Relaxed surfaces of Pb2HgO2Cl2 (C2/m)

Miller indices refer to the conventional cell with roughly a = 12.0 Å, b = 4.0 Å, c = 7.9 Å, beta = 122.5°. A slab's termination, or an adsorbate's site, needn't be the most stable one. Unless it was free, the lattice is the bulk crystal's, which may come from another functional.

A (001) slab (6 Cl, 3 Hg, 6 O and 6 Pb atoms), relaxed in r2SCAN+rVV10 with the first 7 atoms held:
21
Lattice="3.8974 0 0 -1.9487 5.835 0 0 0 31.8383" pbc="T T F"
Cl 1.949 3.582 13.71
Pb 0 1.022 14.306
O 1.949 0.31 15.483
Hg 0 4.171 15.919
O 0 2.196 16.355
Pb 1.949 1.484 17.532
Cl 1.949 4.76 18.128
Cl 0 4.953 7.187
Pb 1.949 2.715 7.735
O 0 1.968 8.93
Hg 1.949 5.818 9.335
O 1.949 3.823 9.759
Pb 0 3.123 10.978
Cl 1.948 0.584 11.579
Cl 0.001 1.922 20.259
Pb 0 5.218 20.86
O 1.948 4.518 22.079
Hg 1.949 2.523 22.503
O 1.949 0.539 22.908
Pb 1.949 5.626 24.104
Cl 0 3.388 24.651
